Relaxed structures: I4/mmm In(101) on P-3m1 CaCd2P2(0001)

7 cells of In(101) on 4 of CaCd2P2(0001), with [12-1] along [11-20]; the film is strained by −2.2% and −2.8% in the plane and +4.2% along its normal. The learned potential PET-MAD placed the film on the substrate, for up to three pairs of terminations. DFT then relaxed up to 6 Å on each side of the interface, with the rest of the substrate held and the rest of the film rigid, and the same atoms of each slab alone.

The interface (Ca16Cd32In35P32), relaxed in r2SCAN+rVV10:
115
Lattice="8.5548 0 0 -4.2774 7.4086 0 0 0 53.76" pbc="T T F"
Cd 2.136 1.237 7.127
Cd 6.413 1.237 7.127
Cd -0.003 4.941 7.127
Cd 4.275 4.941 7.127
P -0.004 2.471 7.666
P 4.274 2.471 7.666
P -2.143 6.176 7.666
P 2.135 6.176 7.666
Ca 0 0.002 9.45
Ca 4.278 0.002 9.45
Ca -2.138 3.706 9.45
Ca 2.139 3.706 9.45
P 2.139 1.235 11.108
P 6.416 1.235 11.108
P 0 4.939 11.108
P 4.277 4.939 11.108
Cd 0 2.47 11.945
Cd 4.277 2.47 11.945
Cd -2.139 6.174 11.945
Cd 2.139 6.174 11.945
Cd 2.139 1.235 13.876
Cd 6.416 1.235 13.876
Cd 0 4.939 13.876
Cd 4.277 4.939 13.876
P 0 2.47 14.736
P 4.277 2.47 14.736
P -2.139 6.174 14.736
P 2.139 6.174 14.736
Ca 0 0 16.416
Ca 4.277 0 16.416
Ca -2.139 3.704 16.416
Ca 2.139 3.704 16.416
P 2.139 1.235 18.096
P 6.416 1.235 18.096
P 0 4.939 18.096
P 4.277 4.939 18.096
Cd 0 2.47 18.956
Cd 4.277 2.47 18.956
Cd -2.139 6.174 18.956
Cd 2.139 6.174 18.956
Cd 2.139 1.235 20.887
Cd 6.416 1.235 20.887
Cd 0 4.939 20.887
Cd 4.277 4.939 20.887
P 0 2.47 21.747
P 4.277 2.47 21.747
P -2.139 6.174 21.747
P 2.139 6.174 21.747
Ca 0 0 23.427
Ca 4.277 0 23.427
Ca -2.139 3.704 23.427
Ca 2.139 3.704 23.427
P 2.139 1.235 25.107
P 6.416 1.235 25.107
P 0 4.939 25.107
P 4.277 4.939 25.107
Cd 0 2.47 25.967
Cd 4.277 2.47 25.967
Cd -2.139 6.174 25.967
Cd 2.139 6.174 25.967
Cd 2.139 1.235 27.898
Cd 6.416 1.235 27.898
Cd 0 4.939 27.898
Cd 4.277 4.939 27.898
P 0.001 2.474 28.739
P 4.282 2.471 28.74
P -2.136 6.166 28.748
P 2.14 6.166 28.747
Ca -0.005 0.018 30.396
Ca 4.266 0.009 30.412
Ca 2.129 3.685 30.439
Ca 6.411 3.697 30.437
P 2.094 1.226 32.035
P 6.436 1.271 32.07
P 4.256 4.856 32.195
P -0.007 4.97 32.235
Cd -2.215 6.227 32.927
Cd 2.188 6.268 32.871
Cd 4.243 2.307 32.955
Cd 0 2.438 33.004
In 3.697 4.531 35.069
In 0.266 5.317 35.064
In 7.307 0.285 35.526
In 4.264 1.072 35.694
In 1.331 2.372 35.688
In 6.56 3.302 35.782
In -2.591 6.58 35.839
In 1.68 4.315 38.235
In 4.075 6.325 38.328
In 5.365 0.035 38.39
In 2.263 1.102 38.411
In -0.741 2.116 38.365
In 4.653 3.193 38.385
In -1.306 5.297 38.356
In 0.01 0.73 41.072
In 5.51 1.789 41.072
In 2.455 2.847 41.072
In -0.601 3.905 41.072
In 4.899 4.964 41.072
In 1.843 6.022 41.072
In -1.212 7.081 41.072
In 6.719 0.388 43.84
In 3.664 1.446 43.84
In 0.608 2.504 43.84
In 6.108 3.563 43.84
In 3.053 4.621 43.84
In -0.003 5.679 43.84
In -3.058 6.738 43.84
In 4.877 0.052 46.616
In 1.821 1.11 46.616
In -1.234 2.169 46.616
In 4.266 3.227 46.616
In 1.21 4.285 46.616
In -1.845 5.344 46.616
In 3.655 6.402 46.616

The strained slab of I4/mmm In(101) alone (In35), relaxed in r2SCAN+rVV10:
35
Lattice="8.5548 0 0 -4.2774 7.4086 0 0 0 25.6" pbc="T T F"
In 7.319 0.181 7.459
In 4.263 1.24 7.456
In 1.207 2.297 7.46
In -1.847 3.356 7.46
In 3.651 4.414 7.457
In 0.597 5.474 7.457
In -2.458 6.53 7.459
In 2.366 0.974 10.151
In -0.689 2.031 10.152
In 4.81 3.09 10.151
In 1.754 4.149 10.151
In -1.3 5.207 10.151
In 4.199 6.264 10.151
In 1.143 7.324 10.15
In 0.431 0.652 12.795
In 5.93 1.711 12.795
In 2.875 2.769 12.795
In -0.18 3.827 12.795
In 5.319 4.886 12.795
In 2.264 5.944 12.795
In -0.791 7.003 12.795
In 7.139 0.309 15.563
In 4.084 1.368 15.563
In 1.029 2.426 15.563
In 6.528 3.485 15.563
In 3.473 4.543 15.563
In 0.418 5.601 15.563
In -2.637 6.66 15.563
In 2.242 1.032 18.339
In -0.813 2.091 18.339
In 4.686 3.149 18.339
In 1.631 4.207 18.339
In -1.424 5.266 18.339
In 4.075 6.324 18.339
In 1.02 7.383 18.339
